Relaxed structures: Fm-3m NaBr(100) on P-3m1 La2O2S(01-11)

9 cells of NaBr(100) on 5 of La2O2S(01-11), with [01-2] along [5-1-4-3]; the film is strained by +4.6% and −3.9% in the plane and +0.2% along its normal. The learned potential PET-MAD placed the film on the substrate, for up to three pairs of terminations. DFT then relaxed up to 6 Å on each side of the interface, with the rest of the substrate held and the rest of the film rigid, and the same atoms of each slab alone.

The interface (63 Br, 60 La, 63 Na, 60 O and 30 S atoms), relaxed in r2SCAN+rVV10:
276
Lattice="-10.106 -7.7653 0 10.106 -7.7653 0 0 0 51.2" pbc="T T F"
O -4.046 -12.027 6.876
O -0.003 -12.028 6.876
O 4.039 -12.028 6.876
O -2.024 -4.262 6.876
O 2.018 -4.262 6.876
La -2.027 -13.11 7.41
La 2.016 -13.11 7.41
La -4.048 -5.344 7.41
La -0.005 -5.344 7.41
La 4.037 -5.344 7.41
S -0.003 -15.466 7.46
S -6.066 -7.701 7.46
S -2.024 -7.701 7.46
S 2.019 -7.701 7.46
S 6.061 -7.701 7.46
La -4.045 -9.938 7.826
La -0.002 -9.938 7.826
La 4.04 -9.938 7.826
La -2.024 -2.172 7.826
La 2.019 -2.173 7.826
O -2.022 -10.972 8.577
O 2.02 -10.972 8.577
O -4.043 -3.207 8.577
O -0.001 -3.207 8.577
O 4.042 -3.207 8.577
O -2.023 -13.623 9.748
O 2.02 -13.623 9.748
O -4.044 -5.858 9.748
O -0.002 -5.858 9.748
O 4.041 -5.858 9.748
La -0.003 -14.721 10.479
La -6.066 -6.956 10.479
La -2.024 -6.956 10.479
La 2.018 -6.956 10.479
La 6.061 -6.956 10.479
S -8.087 -9.218 10.688
S -4.045 -9.218 10.688
S -0.002 -9.218 10.688
S 4.04 -9.218 10.688
S 8.082 -9.218 10.688
La -2.022 -11.485 10.876
La 2.02 -11.485 10.876
La -4.043 -3.719 10.876
La -0.001 -3.719 10.876
La 4.041 -3.719 10.876
O 0 -12.569 11.587
O -6.064 -4.803 11.587
O -2.021 -4.803 11.587
O 2.021 -4.803 11.587
O 6.064 -4.803 11.587
O 0 -15.21 12.868
O -6.064 -7.444 12.868
O -2.021 -7.444 12.868
O 2.021 -7.444 12.868
O 6.064 -7.445 12.868
La -8.085 -8.537 13.623
La -4.042 -8.537 13.623
La 0 -8.537 13.623
La 4.042 -8.537 13.623
La 8.085 -8.537 13.623
S -6.064 -10.796 13.79
S -2.021 -10.796 13.79
S 2.021 -10.796 13.79
S 6.064 -10.796 13.79
S 0 -3.03 13.79
La 0 -13.055 13.956
La -6.064 -5.289 13.956
La -2.021 -5.289 13.956
La 2.021 -5.289 13.956
La 6.064 -5.289 13.956
O -8.085 -6.382 14.712
O -4.042 -6.382 14.712
O 0 -6.382 14.712
O 4.042 -6.382 14.712
O 8.085 -6.382 14.712
O -8.085 -9.023 15.992
O -4.042 -9.023 15.992
O 0 -9.023 15.992
O 4.042 -9.023 15.992
O 8.085 -9.023 15.992
La -6.064 -10.115 16.748
La -2.021 -10.115 16.748
La 2.021 -10.115 16.748
La 6.064 -10.115 16.748
La 0 -2.35 16.748
S -4.042 -12.374 16.914
S 0 -12.374 16.914
S 4.042 -12.374 16.914
S -2.021 -4.609 16.914
S 2.021 -4.609 16.914
La -8.085 -6.868 17.081
La -4.042 -6.868 17.081
La 0 -6.868 17.081
La 4.042 -6.868 17.081
La 8.085 -6.868 17.081
O -6.064 -7.96 17.837
O -2.021 -7.96 17.837
O 2.021 -7.96 17.837
O 6.064 -7.96 17.837
O 0 -0.195 17.837
O -6.065 -10.592 19.118
O -2.009 -10.597 19.126
O 2.017 -10.596 19.116
O 6.047 -10.588 19.111
O 0.009 -2.817 19.107
La -2.024 -3.919 19.803
La -4.054 -11.689 19.868
La 0.015 -11.698 19.87
La 4.028 -11.696 19.851
La 2.032 -3.925 19.85
S -4.04 -6.188 20.015
S 0.004 -6.188 20.015
S 2.018 -13.96 20.061
S -2.024 -13.938 20.063
S 4.039 -6.184 20.05
La -2.009 -8.475 20.245
La -6.061 -8.442 20.231
La 2.026 -8.446 20.244
La 6.035 -8.438 20.233
La 0.008 -0.673 20.217
O -2.02 -1.752 20.934
O 0.015 -9.572 21.009
O 4.033 -9.564 20.982
O -4.035 -9.539 20.959
O 2.008 -1.765 20.969
O -2.026 -4.492 22.07
O -4.119 -12.205 22.204
O 0.053 -12.236 22.214
O 4.018 -12.233 22.176
O 2.056 -4.443 22.169
La -4.011 -5.498 22.847
La -2.027 -13.236 22.924
La -0.026 -5.511 22.856
La 2.056 -13.299 23.022
La 4.015 -5.461 23.011
S -6.013 -7.733 23.187
S 2.025 -7.721 23.191
S 6.012 -7.716 23.228
La -2.029 -2.28 23.223
S -0.021 -15.477 23.347
La 0.037 -10.126 23.349
La 4.065 -10.108 23.32
La -4.064 -10.033 23.328
S -1.989 -7.776 23.29
La 1.964 -2.293 23.297
O -3.987 -3.375 23.712
O -0.052 -3.395 23.693
O -2.053 -11.12 23.763
O 2.076 -11.208 24.038
O 3.968 -3.28 24.02
Na 0.064 -15.205 26.298
Br -0.558 -12.215 26.438
Na 2.162 -11.485 26.407
Na -6.493 -10.393 26.351
Br -7.362 -6.615 26.434
Na -1.259 -8.646 26.539
Br -1.73 -5.768 26.461
Br 4.037 -5.479 26.508
Br -3.894 -9.504 26.612
Br 4.977 -11.118 26.697
Br 1.563 -8.607 26.697
Na 4.556 -8.256 26.717
Br 7.406 -7.883 26.68
Na -4.581 -6.531 26.689
Br 0.785 -2.595 26.671
Na -3.285 -12.576 26.761
Na 1.164 -5.643 26.779
Na -2.24 -2.976 26.865
Na -7.315 -6.848 29.435
Br 0.03 -15.101 29.54
Na -0.522 -12.113 29.453
Br -6.666 -9.96 29.492
Br -1.15 -8.997 29.517
Br -3.344 -12.502 29.589
Br 2.235 -11.62 29.562
Na 5.029 -11.186 29.59
Na -3.915 -9.484 29.602
Na 1.684 -8.673 29.584
Br 4.508 -8.167 29.609
Na 7.346 -7.772 29.586
Br -4.485 -6.462 29.55
Na -1.678 -6.003 29.566
Br 1.137 -5.592 29.601
Na 3.952 -5.189 29.58
Na 0.624 -2.511 29.577
Br -2.215 -3.034 29.654
Na 0.017 -15.086 32.517
Na -3.352 -12.497 32.517
Br -0.545 -12.066 32.517
Na 2.263 -11.635 32.517
Br 5.07 -11.203 32.517
Na -6.721 -9.909 32.517
Br -3.913 -9.478 32.517
Na -1.106 -9.046 32.517
Br 1.701 -8.615 32.517
Na 4.508 -8.183 32.517
Br 7.316 -7.752 32.517
Br -7.282 -6.889 32.517
Na -4.475 -6.458 32.517
Br -1.668 -6.026 32.517
Na 1.14 -5.595 32.517
Br 3.947 -5.163 32.517
Na -2.229 -3.006 32.517
Br 0.578 -2.575 32.517
Br 0.017 -15.086 35.468
Br -3.352 -12.497 35.468
Na -0.545 -12.066 35.468
Br 2.263 -11.635 35.468
Na 5.07 -11.203 35.468
Br -6.721 -9.909 35.468
Na -3.913 -9.478 35.468
Br -1.106 -9.046 35.468
Na 1.701 -8.615 35.468
Br 4.508 -8.183 35.468
Na 7.316 -7.752 35.468
Na -7.282 -6.889 35.468
Br -4.475 -6.458 35.468
Na -1.668 -6.026 35.468
Br 1.14 -5.595 35.468
Na 3.947 -5.163 35.468
Br -2.229 -3.006 35.468
Na 0.578 -2.575 35.468
Na 0.017 -15.086 38.419
Na -3.352 -12.497 38.419
Br -0.545 -12.066 38.419
Na 2.263 -11.635 38.419
Br 5.07 -11.203 38.419
Na -6.721 -9.909 38.419
Br -3.913 -9.478 38.419
Na -1.106 -9.046 38.419
Br 1.701 -8.615 38.419
Na 4.508 -8.183 38.419
Br 7.316 -7.752 38.419
Br -7.282 -6.889 38.419
Na -4.475 -6.458 38.419
Br -1.668 -6.026 38.419
Na 1.14 -5.595 38.419
Br 3.947 -5.163 38.419
Na -2.229 -3.006 38.419
Br 0.578 -2.575 38.419
Br 0.022 -15.086 41.353
Br -3.347 -12.497 41.353
Na -0.536 -12.06 41.39
Br 2.268 -11.635 41.353
Na 5.079 -11.197 41.39
Br -6.715 -9.909 41.353
Na -3.904 -9.471 41.39
Br -1.101 -9.046 41.353
Na 1.71 -8.608 41.39
Br 4.514 -8.183 41.353
Na 7.325 -7.746 41.39
Na -7.273 -6.883 41.39
Br -4.47 -6.458 41.353
Na -1.658 -6.02 41.39
Br 1.145 -5.595 41.353
Na 3.956 -5.157 41.39
Br -2.224 -3.006 41.353
Na 0.587 -2.569 41.39
Na 0.02 -15.085 44.25
Na -3.349 -12.497 44.25
Na 2.266 -11.634 44.25
Na -6.717 -9.908 44.25
Na -1.103 -9.045 44.25
Na 4.511 -8.183 44.25
Na -4.472 -6.457 44.25
Na 1.143 -5.594 44.25
Na -2.226 -3.006 44.25
Br -0.541 -12.068 44.385
Br 5.073 -11.205 44.385
Br -3.91 -9.48 44.385
Br 1.704 -8.617 44.385
Br 7.319 -7.754 44.385
Br -7.279 -6.891 44.385
Br -1.664 -6.028 44.385
Br 3.95 -5.166 44.385
Br 0.581 -2.577 44.385

The strained slab of Fm-3m NaBr(100) alone (63 Br and 63 Na atoms), relaxed in r2SCAN+rVV10:
126
Lattice="-10.106 -7.7653 0 10.106 -7.7653 0 0 0 32" pbc="T T F"
Br -0.542 -12.065 7.086
Br 5.073 -11.203 7.084
Br -3.911 -9.476 7.088
Br 1.704 -8.612 7.09
Br 7.319 -7.751 7.089
Br -7.28 -6.888 7.086
Br -1.664 -6.024 7.084
Br 3.95 -5.162 7.087
Br 0.579 -2.573 7.087
Na 0.018 -15.086 7.225
Na -3.351 -12.492 7.225
Na 2.263 -11.631 7.228
Na -6.719 -9.89 7.223
Na -1.104 -9.042 7.223
Na 4.51 -8.179 7.223
Na -4.471 -6.45 7.226
Na 1.147 -5.599 7.223
Na -2.226 -3.017 7.227
Br 0.019 -15.083 10.112
Br -3.351 -12.494 10.113
Na -0.543 -12.061 10.066
Br 2.264 -11.63 10.113
Na 5.071 -11.199 10.068
Br -6.72 -9.903 10.114
Na -3.91 -9.477 10.069
Br -1.105 -9.042 10.112
Na 1.702 -8.607 10.073
Br 4.51 -8.181 10.113
Na 7.32 -7.748 10.069
Na -7.279 -6.89 10.075
Br -4.474 -6.455 10.11
Na -1.667 -6.028 10.071
Br 1.139 -5.59 10.112
Na 3.947 -5.164 10.066
Br -2.229 -3.004 10.115
Na 0.58 -2.569 10.071
Na 0.017 -15.084 13.047
Na -3.352 -12.495 13.047
Br -0.545 -12.064 13.047
Na 2.262 -11.632 13.047
Br 5.07 -11.201 13.047
Na -6.721 -9.907 13.047
Br -3.913 -9.475 13.047
Na -1.106 -9.044 13.047
Br 1.701 -8.613 13.047
Na 4.508 -8.181 13.047
Br 7.316 -7.75 13.047
Br -7.282 -6.887 13.047
Na -4.475 -6.456 13.047
Br -1.668 -6.024 13.047
Na 1.14 -5.593 13.047
Br 3.947 -5.161 13.047
Na -2.229 -3.004 13.047
Br 0.578 -2.573 13.047
Br 0.017 -15.084 15.998
Br -3.352 -12.495 15.998
Na -0.545 -12.064 15.998
Br 2.262 -11.632 15.998
Na 5.07 -11.201 15.998
Br -6.721 -9.907 15.998
Na -3.913 -9.475 15.998
Br -1.106 -9.044 15.998
Na 1.701 -8.613 15.998
Br 4.508 -8.181 15.998
Na 7.316 -7.75 15.998
Na -7.282 -6.887 15.998
Br -4.475 -6.456 15.998
Na -1.668 -6.024 15.998
Br 1.14 -5.593 15.998
Na 3.947 -5.161 15.998
Br -2.229 -3.004 15.998
Na 0.578 -2.573 15.998
Na 0.017 -15.084 18.949
Na -3.352 -12.495 18.949
Br -0.545 -12.064 18.949
Na 2.262 -11.632 18.949
Br 5.07 -11.201 18.949
Na -6.721 -9.907 18.949
Br -3.913 -9.475 18.949
Na -1.106 -9.044 18.949
Br 1.701 -8.613 18.949
Na 4.508 -8.181 18.949
Br 7.316 -7.75 18.949
Br -7.282 -6.887 18.949
Na -4.475 -6.456 18.949
Br -1.668 -6.024 18.949
Na 1.14 -5.593 18.949
Br 3.947 -5.161 18.949
Na -2.229 -3.004 18.949
Br 0.578 -2.573 18.949
Br 0.022 -15.084 21.884
Br -3.347 -12.495 21.884
Na -0.536 -12.057 21.921
Br 2.268 -11.632 21.884
Na 5.079 -11.195 21.921
Br -6.715 -9.907 21.884
Na -3.904 -9.469 21.921
Br -1.101 -9.044 21.884
Na 1.71 -8.606 21.921
Br 4.513 -8.181 21.884
Na 7.325 -7.743 21.921
Na -7.273 -6.881 21.921
Br -4.47 -6.456 21.884
Na -1.658 -6.018 21.921
Br 1.145 -5.593 21.884
Na 3.956 -5.155 21.921
Br -2.224 -3.004 21.884
Na 0.587 -2.567 21.921
Na 0.02 -15.083 24.781
Na -3.349 -12.495 24.781
Na 2.266 -11.632 24.781
Na -6.718 -9.906 24.781
Na -1.103 -9.043 24.781
Na 4.511 -8.181 24.781
Na -4.472 -6.455 24.781
Na 1.143 -5.592 24.781
Na -2.226 -3.004 24.781
Br -0.542 -12.066 24.916
Br 5.073 -11.203 24.916
Br -3.91 -9.478 24.916
Br 1.704 -8.615 24.916
Br 7.319 -7.752 24.916
Br -7.279 -6.889 24.916
Br -1.664 -6.026 24.916
Br 3.95 -5.163 24.916
Br 0.581 -2.575 24.916
